Relaxed structures: Al2TeSe4

Films of Al2TeSe4 were cut with (100) or (101) faces. Each has the bulk's composition, and bare surfaces. Indices refer to the conventional cell of the ordered crystal (I4/m). The in-plane lattice was held at the bulk's, and all atoms relaxed.

The (100) surface of Al2TeSe4 (I4/m), 11.2 Å film, relaxed in HSE06 (VASP):
21
Lattice="7.6921 0 0 0 6.3666 0 0 0 23.1255" pbc="T T F"
Se 1.26 0 6.381
Se 6.4 3.183 6.606
Al 0.112 1.53 7.724
Al 0.112 4.837 7.724
Te 4.012 3.183 7.94
Se 1.332 3.183 9.027
Se 6.462 0 9.053
Se 2.526 0 10.288
Se 5.109 3.183 10.267
Te 0 0 11.563
Al 3.846 1.525 11.563
Al 3.846 4.841 11.563
Se 5.166 0 12.837
Se 2.583 3.183 12.859
Se 1.231 0 14.073
Se 6.36 3.183 14.099
Te 3.68 3.183 15.186
Al 7.58 1.53 15.401
Al 7.58 4.837 15.401
Se 1.293 3.183 16.519
Se 6.432 0 16.744

The (100) surface of Al2TeSe4 (I4/m), 11.2 Å film, relaxed in PBEsol (VASP):
21
Lattice="7.4384 0 0 0 6.349 0 0 0 23.1255" pbc="T T F"
Se 1.375 0 6.543
Se 6.254 3.175 6.628
Al 0.136 1.522 7.836
Al 0.136 4.827 7.836
Te 3.877 3.175 8.049
Se 6.131 0 9.083
Se 1.286 3.175 9.249
Se 2.477 0 10.19
Se 5.09 3.175 10.343
Te 0 0 11.563
Al 3.719 1.528 11.563
Al 3.719 4.821 11.563
Se 2.349 3.175 12.783
Se 4.962 0 12.935
Se 6.152 3.175 13.876
Se 1.307 0 14.042
Te 3.561 3.175 15.076
Al 7.302 1.522 15.29
Al 7.302 4.827 15.29
Se 1.184 3.175 16.498
Se 6.064 0 16.582

The (100) surface of Al2TeSe4 (I4/m), 11.2 Å film, relaxed in r2SCAN (VASP):
21
Lattice="7.6886 0 0 0 6.3651 0 0 0 23.1255" pbc="T T F"
Se 1.289 0 6.381
Se 6.414 3.183 6.573
Al 0.114 1.528 7.707
Al 0.114 4.837 7.707
Te 4.001 3.183 7.936
Se 6.447 0 9.028
Se 1.321 3.183 9.034
Se 2.54 0 10.27
Se 5.123 3.183 10.275
Te 0 0 11.563
Al 3.844 1.526 11.563
Al 3.844 4.839 11.563
Se 5.148 0 12.856
Se 2.566 3.183 12.851
Se 1.241 0 14.097
Se 6.368 3.183 14.091
Te 3.688 3.183 15.19
Al 7.574 1.528 15.418
Al 7.574 4.837 15.418
Se 1.274 3.183 16.552
Se 6.4 0 16.744

The (101) surface of Al2TeSe4 (I4/m), 9.7 Å film, relaxed in HSE06 (VASP):
14
Lattice="6.3016 0.0389 0 -1.6447 6.0833 0 0 0 21.045" pbc="T T F"
Se 2.465 1.352 6.108
Se 3.678 4.853 7.288
Al 3.875 0.654 7.807
Te 1.682 3.122 7.754
Se 5.437 1.921 9.033
Al 4.674 5.834 9.283
Se 0.742 5.671 9.529
Se 4.37 4.937 11.516
Al 0.438 4.774 11.762
Se 1.319 2.605 12.011
Al 2.881 3.871 13.238
Te 5.075 1.403 13.291
Se 1.433 5.756 13.757
Se 4.291 3.174 14.937

The (101) surface of Al2TeSe4 (I4/m), 9.7 Å film, relaxed in PBEsol (VASP):
14
Lattice="6.1435 -0.0002 0 -1.6402 5.9205 0 0 0 21.045" pbc="T T F"
Se 2.202 1.234 6.179
Se 3.664 4.752 7.199
Al 3.804 0.657 7.75
Te 1.525 3.085 7.857
Se 5.295 1.967 9.096
Al -1.539 5.692 9.208
Se 0.807 5.549 9.63
Se 4.113 4.727 11.415
Al 0.316 4.585 11.837
Se 1.264 2.389 11.949
Te 5.035 1.271 13.188
Al 2.756 3.699 13.295
Se 1.255 5.524 13.846
Se 4.358 3.122 14.866

The (101) surface of Al2TeSe4 (I4/m), 9.7 Å film, relaxed in r2SCAN (VASP):
14
Lattice="6.2991 0.0386 0 -1.6443 6.0809 0 0 0 21.045" pbc="T T F"
Se 2.445 1.323 6.12
Se 3.706 4.868 7.28
Al 3.887 0.65 7.806
Te 1.649 3.116 7.761
Se 5.437 1.941 9.048
Al 4.691 5.844 9.273
Se 0.761 5.688 9.554
Se 4.348 4.916 11.491
Al 0.418 4.76 11.772
Se 1.316 2.583 11.997
Al 2.867 3.873 13.239
Te 5.105 1.407 13.284
Se 1.403 5.736 13.765
Se 4.308 3.2 14.925
